Relaxed crystal structures

Cs2PoBr6 (Fm-3m), relaxed in r2SCANh:
{"group": "Fm-3m", "cell": {"a": 11.147}, "sites": [["Cs", "8c", 0.25, 0.25, 0.25], ["Po", "4a", 0, 0, 0], ["Br", "24e", 0.2482, 0, 0]]}
